Relaxed structures from a DFT study of gaseous MgMe; name: methylmagnesium

They can include metastable forms and fragments. An ion may have rearranged or come apart. Learned potentials proposed many of the starting structures.

The neutral form of MgMe (1 C, 3 H and 1 Mg atoms, doublet), relaxed in ωB97X-D3(BJ):
5
pbc="F F F"
Mg 0.552 -1.12 1.46
C -0.054 0.108 -0.141
H -1.034 0.556 0.056
H -0.126 -0.466 -1.071
H 0.662 0.922 -0.303

The cation of MgMe (1 C, 3 H and 1 Mg atoms, charge +1, singlet), relaxed in ωB97X-D3(BJ):
5
pbc="F F F"
Mg -0.788 -1.369 0.947
C 0.089 0.154 -0.106
H 1.136 -0.104 -0.266
H -0.001 1.067 0.482
H -0.436 0.252 -1.057

The anion of MgMe (1 C, 3 H and 1 Mg atoms, charge -1, singlet), relaxed in ωB97X-D3(BJ):
5
pbc="F F F"
Mg 0.576 -1.164 1.512
C -0.055 0.111 -0.145
H -1.042 0.566 0.041
H -0.132 -0.451 -1.09
H 0.653 0.938 -0.318
